Relaxed structures: In0.5Al0.5As/In0.5Ga0.5As0.5Sb0.5 on InP(001)

Each layer is strained to the substrate's lattice, and an alloy is one quasirandom cell.

A superlattice of the two layers (Al12As36Ga12In24Sb12), relaxed in r2SCAN:
96
Lattice="8.3226 0 0 0 8.3226 0 0 0 36.4509" pbc="T T T"
Al 4.181 4.251 0.63
In 8.307 0.012 0.744
Al 8.281 4.159 0.677
Al 4.167 8.238 0.654
As 2.084 4.15 1.953
As 2.21 0.004 2.116
As 6.219 4.265 2.06
As 6.103 8.216 2.18
In 2.14 2.128 3.623
In 6.182 2.114 3.602
In 2.11 6.19 3.61
Al 6.205 6.205 3.593
As 8.207 6.234 5.001
As 8.317 2.079 5.104
As 4.275 6.117 5.117
As 4.168 2.187 5.263
Al 4.195 4.197 6.648
In 8.279 4.19 6.635
In 4.195 8.273 6.639
In 8.28 8.285 6.628
As 2.182 4.275 8.049
As 6.129 4.163 8.166
As 2.073 8.216 8.161
As 6.242 0 8.276
In 2.117 2.117 9.564
Al 6.209 2.114 9.568
Al 2.112 6.21 9.554
Al 6.212 6.211 9.559
As 8.321 6.118 10.851
As 8.214 2.196 10.971
As 4.166 6.243 10.969
As 4.277 2.078 11.086
Al 4.191 4.194 12.377
Al 8.29 4.199 12.385
Al 4.204 8.287 12.394
In 8.279 8.281 12.351
As 2.088 4.172 13.669
As 2.17 8.317 13.745
As 6.23 4.282 13.786
As 6.152 8.212 13.898
In 2.109 2.101 15.273
In 6.227 2.12 15.3
In 2.12 6.227 15.301
Al 6.217 6.21 15.325
As 8.235 6.173 16.737
As 0.019 2.154 16.83
As 4.264 6.242 16.835
As 4.157 2.081 16.893
Ga 0.048 4.192 18.187
Ga 4.138 4.173 18.201
Ga 4.19 8.317 18.241
In 8.293 8.296 18.303
As 2.097 4.212 19.555
As 2.212 8.276 19.675
As 6.108 0.039 19.787
Sb 6.249 4.112 19.751
In 2.128 2.122 21.127
Ga 6.181 1.981 21.256
In 2.187 6.2 21.27
In 6.142 6.323 21.43
Sb 8.259 2.004 22.802
Sb 4.215 2.15 22.949
Sb 0.058 6.295 23.014
As 4.114 6.182 23.055
Ga 4.197 4.244 24.518
In 8.264 4.077 24.609
In 4.113 8.26 24.631
In 0.096 0.075 24.784
Sb 2.199 4.079 26.179
As 2.155 0.068 26.347
Sb 6.103 4.199 26.316
Sb 6.214 8.292 26.44
Ga 2.236 2.019 27.785
Ga 6.09 2.118 27.893
In 2.101 6.281 27.879
Ga 6.213 6.205 28.009
Sb 0.034 2.16 29.236
As 4.128 2.054 29.362
As 8.253 6.173 29.373
As 4.224 6.271 29.452
Ga 4.097 4.142 30.719
Ga 4.184 0.026 30.839
Ga 0.077 4.229 30.831
In 8.279 8.277 30.923
As 2.133 4.198 32.179
Sb 6.2 4.093 32.278
As 2.203 8.299 32.279
As 6.102 0.067 32.397
In 2.12 2.113 33.771
Ga 6.179 2.019 33.859
In 2.234 6.22 33.859
In 6.088 6.295 33.962
Sb 8.236 2.142 35.441
Sb 0.027 6.183 35.503
Sb 4.223 2.078 35.572
As 4.129 6.251 35.679
